Relaxed point defects in DyPt2In (P63/mmc)

Each is one defect in a periodic cell, named by the atoms that it adds and removes. Nearby atoms may have rearranged, and its site needn't be the most stable one. Unless it was free, the lattice is the bulk crystal's, which may come from another functional.

One Dy vacancy (Dy13In14Pt28), relaxed in r2SCAN:
55
Lattice="-4.5402 0 8.9919 -6.8103 -3.9319 -8.9919 9.0804 -7.8638 0" pbc="T T T"
In 2.267 -11.728 -8.838
Dy -4.501 -5.279 -6.742
Pt -0.063 -10.524 -5.329
Pt -2.253 -6.575 -5.305
Pt -4.479 -2.662 -5.335
In 0.056 -7.901 -4.65
In -6.809 -3.866 -4.643
In -4.544 -7.869 -4.472
In -2.27 -3.94 -4.463
Pt -2.257 -9.157 -3.661
Pt 2.258 -9.179 -3.674
Pt -0.012 -5.266 -3.666
Pt -4.563 -5.241 -3.67
Dy 2.253 -6.574 -2.261
Dy -4.556 -2.616 -2.267
Dy 0 -10.477 -2.246
Dy -6.8 -6.552 -2.243
Dy -2.262 -6.575 -2.228
Dy -0.002 -2.611 -2.241
Pt -2.27 -9.185 -0.824
Pt 2.25 -9.162 -0.832
Pt -4.543 -5.269 -0.825
Pt 0.011 -5.274 -0.819
Pt -9.109 -5.234 -0.821
Pt 4.552 -5.224 -0.823
Pt -2.256 -1.309 -0.823
In 4.527 -7.859 -0.015
In -6.806 -3.945 -0.016
In -2.263 -3.93 -0.027
In 2.27 -3.932 -0.03
In -4.48 -7.904 0.143
In -0.068 -7.904 0.166
Pt 0.063 -10.527 0.838
Pt -6.789 -6.576 0.821
Pt 2.238 -6.562 0.817
Pt 6.746 -6.59 0.846
Pt -2.275 -6.481 0.846
Pt -4.539 -2.62 0.806
Pt 0.005 -2.596 0.819
Dy 2.306 -9.181 2.246
Dy 4.487 -5.26 2.254
Dy -4.557 -5.207 2.251
Dy 0.009 -5.192 2.251
Dy -2.294 -1.345 2.251
Pt 2.241 -6.567 3.685
Pt -2.273 -6.481 3.66
Pt -4.541 -2.625 3.69
Pt 0.005 -2.598 3.682
In -0.07 -7.903 4.346
In 4.531 -7.863 4.517
In -2.264 -3.928 4.534
Pt 2.247 -9.153 5.324
Pt 0.007 -5.277 5.325
Pt -2.244 -1.302 5.327
Dy 2.267 -6.556 6.764
